Relaxed crystal structures

Pb2RhF7 (P21/c), relaxed in r2SCAN:
{"group": "P2_1/c", "cell": {"a": 5.58, "b": 11.933, "c": 8.769, "beta": 90.79}, "sites": [["Pb", "4e", 0.2164, 0.2074, 0.05], ["Pb", "4e", 0.2335, 0.5544, 0.1527], ["Rh", "4e", 0.3048, 0.6319, 0.6811], ["F", "4e", 0.0065, 0.7218, 0.7184], ["F", "4e", 0.1059, 0.1045, 0.5079], ["F", "4e", 0.116, 0.0093, 0.1815], ["F", "4e", 0.2137, 0.6647, 0.4665], ["F", "4e", 0.3996, 0.0531, 0.8734], ["F", "4e", 0.4139, 0.5992, 0.8939], ["F", "4e", 0.49, 0.2313, 0.3164]]}

AgPbMgF7 (Imma), relaxed in r2SCAN:
{"group": "Imma", "cell": {"a": 7.482, "b": 10.72, "c": 8.049}, "sites": [["Ag", "4a", 0, 0, 0], ["Pb", "4b", 0, 0, 0.5], ["Mg", "4c", 0.25, 0.25, 0.25], ["F", "4e", 0, 0.25, 0.1979], ["F", "8h", 0, 0.4261, 0.7333], ["F", "16j", 0.2109, 0.3814, 0.4254]]}

AgPbMgF7 (Pnma), relaxed in r2SCAN:
{"group": "Pnma", "cell": {"a": 10.495, "b": 7.491, "c": 7.944}, "sites": [["Ag", "4c", 0.2007, 0.25, 0.2731], ["Pb", "4c", 0.2562, 0.25, 0.7864], ["Mg", "4a", 0, 0, 0], ["F", "4c", 0.0285, 0.25, 0.05], ["F", "4c", 0.1682, 0.25, 0.5581], ["F", "4c", 0.3257, 0.25, 1.0246], ["F", "8d", 0.1099, 0.5593, 0.1989], ["F", "8d", 0.153, 0.0151, 0.8503]]}

Pb2MgF6 (Aea2), relaxed in r2SCAN:
{"group": "Aea2", "cell": {"a": 5.58, "b": 16.113, "c": 5.511}, "sites": [["Mg", "4a", 0, 0, 0], ["Pb", "8b", 0.493, 0.1545, 0.0279], ["F", "8b", 0.2522, -0.018, 0.2457], ["F", "8b", 0.0584, 0.1201, -0.0099], ["F", "8b", 0.2501, 0.2532, 0.2602]]}

AgPbMgF5 (P21/c), relaxed in r2SCAN:
{"group": "P2_1/c", "cell": {"a": 14.357, "b": 5.469, "c": 5.44, "beta": 93.26}, "sites": [["Mg", "4e", 0.2121, -0.0049, 0.2133], ["Pb", "4e", 0.3909, 0.4938, 0.2299], ["Ag", "4e", 0.0724, 0.4849, 0.2062], ["F", "4e", 0.3488, 0.0512, 0.2427], ["F", "4e", 0.0775, 0.9373, 0.1761], ["F", "4e", 0.1975, 0.199, 0.5123], ["F", "4e", 0.2328, 0.8013, 0.9159], ["F", "4e", 0.5015, 0.2481, 0.0005]]}

AgPbMgF5 (P-1), relaxed in r2SCAN:
{"group": "P-1", "cell": {"a": 5.433, "b": 5.472, "c": 14.309, "alpha": 87.52, "beta": 86.89, "gamma": 89.99}, "sites": [["Ag", "2i", 0.2905, 0.0328, 0.0677], ["Ag", "2i", 0.7933, 0.5599, 0.0718], ["Pb", "2i", 0.2686, 0.0065, 0.3902], ["Pb", "2i", 0.7692, 0.5188, 0.3906], ["Mg", "2i", 0.2856, 0.528, 0.2115], ["Mg", "2i", 0.7852, 0.037, 0.2104], ["F", "2i", 0.7612, 0.9655, 0.3479], ["F", "2i", 0.985, 0.7323, 0.1951], ["F", "2i", 0.8224, 0.1086, 0.0743], ["F", "2i", 0.084, 0.228, 0.2303], ["F", "2i", 0.0003, 0.248, 0.4982], ["F", "2i", 0.5002, 0.2516, 0.4987], ["F", "2i", 0.5835, 0.3311, 0.2326], ["F", "2i", 0.3236, 0.4879, 0.0773], ["F", "2i", 0.4851, 0.8364, 0.1972], ["F", "2i", 0.2536, 0.5677, 0.3484]]}

CaPbHgF6 (P3m1), relaxed in r2SCAN:
{"group": "P3m1", "cell": {"a": 3.994, "c": 9.75}, "sites": [["Ca", "1a", 0, 0, 0], ["Hg", "1b", "1/3", "2/3", 0.316], ["Pb", "1c", "2/3", "1/3", 0.6595], ["F", "1a", 0, 0, 0.2364], ["F", "1a", 0, 0, 0.7603], ["F", "1b", "1/3", "2/3", 0.074], ["F", "1b", "1/3", "2/3", 0.5617], ["F", "1c", "2/3", "1/3", 0.3974], ["F", "1c", "2/3", "1/3", 0.9257]]}

Na2AgPbF5 (Cmc21), relaxed in r2SCAN:
{"group": "Cmc2_1", "cell": {"a": 3.425, "b": 11.117, "c": 13.974}, "sites": [["Ag", "4a", 0, -0.0137, 0], ["Na", "4a", 0, 0.2619, 0.1147], ["Na", "4a", 0, 0.2781, 0.4029], ["Pb", "4a", 0, 0.5261, 0.2465], ["F", "4a", 0, 0.1776, 0.2625], ["F", "4a", 0, 0.376, 0.5937], ["F", "4a", 0, 0.3294, 0.9638], ["F", "4a", 0, 0.0968, 0.6534], ["F", "4a", 0, 0.0897, 0.8611]]}

SrPbF5 (Cmcm), relaxed in r2SCAN:
{"group": "Cmcm", "cell": {"a": 10.502, "b": 12.741, "c": 5.991}, "sites": [["Pb", "4c", 0, 0.1801, 0.25], ["Pb", "4c", 0, 0.606, 0.25], ["Sr", "8g", 0.2148, 0.8892, 0.25], ["F", "16h", 0.1254, 0.2741, 0.0328], ["F", "8g", 0.1728, 0.0867, 0.25], ["F", "8f", 0, 0.1002, 0.5552], ["F", "8e", 0.3643, 0, 0]]}

Ag3Pb2Mg2F11 (P-1), relaxed in r2SCAN:
{"group": "P-1", "cell": {"a": 5.445, "b": 5.456, "c": 16.807, "alpha": 103.74, "beta": 85.69, "gamma": 90.2}, "sites": [["Ag", "2i", 0.339, 0.7222, 0.1239], ["Ag", "2i", 0.828, 0.2351, 0.127], ["Ag", "2i", 0.2369, 0.2369, 0.0002], ["Pb", "2i", 0.2737, 0.9244, 0.4048], ["Pb", "2i", 0.7669, 0.4377, 0.4029], ["Mg", "2i", 0.3063, 0.3121, 0.2462], ["Mg", "2i", 0.8109, 0.8175, 0.2463], ["F", "2i", 0.7417, 0.8671, 0.3671], ["F", "2i", 0.3151, 0.4442, 0.3668], ["F", "2i", 0.8831, 0.7643, 0.127], ["F", "2i", 0.3018, 0.179, 0.1269], ["F", "2i", 1.0063, 0.5159, 0.249], ["F", "2i", 0.1012, 0.0338, 0.2692], ["F", "2i", 0.6093, 0.1193, 0.2498], ["F", "2i", 0.5132, 0.6018, 0.2295], ["F", "2i", -0.0005, 0.2507, 0.5006], ["F", "2i", 0.4984, 0.2504, 0.4974], ["F", "2i", 0.3015, 0.6908, 0.9883]]}

AgPbMgF5 (C2/c), relaxed in r2SCAN:
{"group": "C2/c", "cell": {"a": 29.076, "b": 5.46, "c": 5.431, "beta": 98.05}, "sites": [["Ag", "8f", 0.0324, 0.2138, 0.0645], ["Pb", "8f", 0.1954, 0.2463, 0.214], ["Mg", "8f", 0.1054, 0.258, 0.633], ["F", "8f", 0.0393, 0.3306, 0.6095], ["F", "8f", 0.0949, 0.0494, 0.3252], ["F", "8f", 0.1186, 0.4508, 0.9406], ["F", "8f", 0.1729, 0.1874, 0.6708], ["F", "8f", 0.2497, 0.4978, 0.001]]}

AgPbMgF5 (Pbcn), relaxed in r2SCAN:
{"group": "Pbcn", "cell": {"a": 28.797, "b": 5.46, "c": 5.433}, "sites": [["Ag", "8d", 0.0324, 0.2138, 0.0402], ["Pb", "8d", 0.1954, 0.2463, 0.0706], ["Mg", "8d", 0.1054, 0.258, 0.554], ["F", "8d", 0.0393, 0.3309, 0.5801], ["F", "8d", 0.0949, 0.0493, 0.254], ["F", "8d", 0.1186, 0.4512, 0.8512], ["F", "8d", 0.1728, 0.1869, 0.54], ["F", "8d", 0.2498, 0.5042, 0.8143]]}

AgPbMgF5 (Pm), relaxed in r2SCAN:
{"group": "Pm", "cell": {"a": 5.813, "b": 7.432, "c": 5.523, "beta": 102.69}, "sites": [["Mg", "2c", 0, 0.2511, 0], ["Pb", "1a", 0.4702, 0, 1.0031], ["Ag", "1a", 0.8551, 0, 0.4924], ["Ag", "1b", 0.5659, 0.5, 0.0314], ["Pb", "1b", 0.194, 0.5, 0.5175], ["F", "1a", 0.0331, 0, 0.117], ["F", "1b", 0.961, 0.5, 0.8739], ["F", "2c", 0.3169, 0.3089, 0.2073], ["F", "2c", 0.6846, 0.1951, 0.799], ["F", "2c", 0.1786, 0.1841, 0.7473], ["F", "2c", 0.8805, 0.3148, 0.2966]]}
